Relaxed structures: I4/mmm Gd2BiO2(001) on I-42d CuInS2(110)

6 cells of Gd2BiO2(001) on 2 of CuInS2(110), with [010] along [1-10]; the film is strained by +0.1% and −4.7% in the plane and +1.2% along its normal. The learned potential PET-MAD placed the film on the substrate, for up to three pairs of terminations. DFT then relaxed up to 6 Å on each side of the interface, with the rest of the substrate held and the rest of the film rigid, and the same atoms of each slab alone.

The interface (12 Bi, 24 Cu, 24 Gd, 24 In, 24 O and 48 S atoms), relaxed in r2SCAN+rVV10:
156
Lattice="4.4591 6.3681 0 -9.0945 6.3681 0 0 0 50.4" pbc="T T F"
S 1.046 3.769 7.508
S -1.272 10.137 7.508
S -1.075 0.843 7.632
S -3.393 7.211 7.632
In -5.427 5.997 8.241
In 1.35 5.997 8.241
Cu -0.854 2.984 8.309
Cu -3.172 9.352 8.309
Cu -4.719 3.312 9.49
Cu 2.058 3.312 9.49
S -2.435 3.916 9.577
S -4.753 10.284 9.577
In -9.027 6.399 9.658
In -2.251 6.399 9.658
S -6.765 7.344 9.797
S 0.012 7.344 9.797
S -5.639 4.064 11.483
S 1.138 4.064 11.483
In -1.183 3.179 11.592
Cu -5.688 6.367 11.592
Cu 1.089 6.367 11.592
In -3.501 9.547 11.592
S -3.504 7.072 11.717
S 3.273 7.072 11.717
S -6.908 7.072 13.429
S -0.131 7.072 13.429
Cu 0 0 13.542
In -4.547 3.184 13.542
In 2.229 3.184 13.542
Cu -2.318 6.368 13.542
S -2.231 4.072 13.655
S -4.549 10.441 13.655
S -1.072 0.888 15.372
S -3.39 7.256 15.372
Cu -1.159 3.184 15.485
In -5.706 6.368 15.485
In 1.071 6.368 15.485
Cu -3.477 9.552 15.485
S 1.028 3.888 15.598
S -1.29 10.256 15.598
S -2.36 3.888 17.316
S -4.678 10.256 17.316
In 0 0 17.429
Cu -4.547 3.184 17.429
Cu 2.23 3.184 17.429
In -2.318 6.368 17.429
S -6.778 7.256 17.542
S -0.001 7.257 17.542
S -5.619 4.072 19.259
S 1.157 4.073 19.259
In -1.159 3.184 19.372
Cu -5.706 6.368 19.372
Cu 1.071 6.368 19.372
In -3.477 9.552 19.372
S -3.519 7.072 19.485
S 3.257 7.072 19.485
S -6.908 7.072 21.203
S -0.131 7.072 21.203
Cu 0 0 21.316
In -4.547 3.184 21.316
In 2.23 3.184 21.316
Cu -2.318 6.368 21.316
S -2.231 4.072 21.429
S -4.549 10.441 21.429
S -1.072 0.888 23.146
S -3.39 7.256 23.146
Cu -1.159 3.184 23.259
In -5.706 6.368 23.259
In 1.071 6.368 23.259
Cu -3.477 9.552 23.259
S 1.028 3.888 23.372
S -1.29 10.256 23.372
S -4.71 10.269 25.049
S -2.345 3.887 25.093
Cu -0.019 9.473 25.105
In -0.02 0.024 25.238
Cu 2.214 3.196 25.219
In -2.297 6.369 25.197
S -6.777 7.285 25.31
S 0.033 7.229 25.364
S -5.622 4.108 26.814
S 1.145 4.172 26.985
In -3.439 9.508 27.021
In -1.122 3.237 27.143
Cu -5.656 6.375 27.132
S 3.241 7.135 27.347
Cu 0.978 6.447 27.373
S -3.41 7.031 27.362
Cu -1.803 6.295 28.826
Cu -8.683 6.43 28.768
S -6.665 7.298 28.953
S -4.603 10.574 28.95
In -4.992 3.685 29.151
In 1.952 3.471 29.274
S -2.156 4.088 29.31
S 0.115 7.301 29.332
Gd 1.648 6.092 31.537
Gd -0.525 2.962 31.556
Gd -3.522 5 31.674
Gd -6.593 7.155 31.651
Gd -1.256 8.198 31.666
Gd -4.348 10.349 31.654
O -1.646 1.326 32.521
O 0.569 4.526 32.645
O 0.969 1.874 32.742
O -4.625 3.42 32.735
O 3.198 5.053 32.723
O -7.703 5.566 32.681
O -2.416 6.618 32.663
O -5.46 8.748 32.663
O -2.005 3.959 32.803
O -5.057 6.085 32.767
O 0.225 7.134 32.817
O -2.819 9.277 32.759
Gd -0.155 0.28 33.906
Gd 2.095 3.46 33.925
Gd -3.103 2.353 33.974
Gd -6.173 4.498 33.974
Gd -0.909 5.559 33.994
Gd -3.941 7.686 33.956
Bi -0.513 2.91 36.094
Bi -3.544 5.033 36.094
Bi 1.717 6.094 36.094
Bi -6.576 7.155 36.094
Bi -1.315 8.217 36.094
Bi -4.346 10.34 36.094
Gd -0.117 0.26 38.327
Gd -3.148 2.383 38.327
Gd 2.113 3.444 38.327
Gd -6.18 4.505 38.327
Gd -0.919 5.567 38.327
Gd -3.95 7.689 38.327
O 1.001 1.852 39.385
O -2.031 3.975 39.385
O 3.23 5.036 39.385
O -5.062 6.098 39.385
O 0.199 7.159 39.385
O -2.833 9.282 39.385
O -1.63 1.322 39.482
O -4.662 3.445 39.482
O 0.599 4.506 39.482
O -7.693 5.567 39.482
O -2.432 6.629 39.482
O -5.464 8.751 39.482
Gd -0.515 2.914 40.585
Gd -3.547 5.037 40.585
Gd 1.714 6.099 40.585
Gd -6.578 7.16 40.585
Gd -1.317 8.221 40.585
Gd -4.349 10.344 40.585
Bi -0.119 0.267 43.046
Bi -3.15 2.389 43.046
Bi 2.111 3.451 43.046
Bi -6.182 4.512 43.046
Bi -0.921 5.574 43.046
Bi -3.952 7.696 43.046

The strained slab of I4/mmm Gd2BiO2(001) alone (12 Bi, 24 Gd and 24 O atoms), relaxed in r2SCAN+rVV10:
60
Lattice="4.4591 6.3681 0 -9.0945 6.3681 0 0 0 25.6" pbc="T T F"
Gd -0.523 2.926 7.056
Gd -3.555 5.048 7.056
Gd 1.706 6.109 7.056
Gd -6.586 7.171 7.056
Gd -1.326 8.232 7.056
Gd -4.357 10.354 7.056
O -1.638 1.333 8.069
O -4.67 3.456 8.069
O 0.591 4.518 8.07
O -7.701 5.579 8.069
O -2.44 6.64 8.07
O -5.472 8.763 8.07
O 0.992 1.864 8.184
O -2.04 3.987 8.185
O 3.221 5.048 8.184
O -5.071 6.109 8.184
O 0.19 7.17 8.184
O -2.842 9.293 8.184
Gd -0.123 0.272 9.399
Gd -3.154 2.394 9.399
Gd 2.107 3.456 9.4
Gd -6.186 4.517 9.399
Gd -0.925 5.579 9.4
Gd -3.956 7.701 9.4
Bi -0.525 2.925 11.492
Bi -3.556 5.048 11.492
Bi 1.705 6.109 11.492
Bi -6.587 7.17 11.492
Bi -1.326 8.232 11.492
Bi -4.358 10.354 11.492
Gd -0.128 0.275 13.725
Gd -3.16 2.397 13.725
Gd 2.101 3.459 13.725
Gd -6.191 4.52 13.725
Gd -0.93 5.581 13.725
Gd -3.962 7.704 13.725
O 0.989 1.867 14.783
O -2.042 3.99 14.783
O 3.219 5.051 14.783
O -5.074 6.113 14.783
O 0.187 7.174 14.783
O -2.844 9.297 14.783
O -1.642 1.337 14.879
O -4.673 3.46 14.879
O 0.588 4.521 14.879
O -7.705 5.582 14.879
O -2.444 6.644 14.879
O -5.475 8.766 14.879
Gd -0.527 2.929 15.983
Gd -3.558 5.052 15.983
Gd 1.703 6.113 15.983
Gd -6.59 7.175 15.983
Gd -1.329 8.236 15.983
Gd -4.36 10.359 15.983
Bi -0.13 0.282 18.443
Bi -3.162 2.404 18.443
Bi 2.099 3.466 18.443
Bi -6.193 4.527 18.443
Bi -0.932 5.588 18.443
Bi -3.964 7.711 18.443
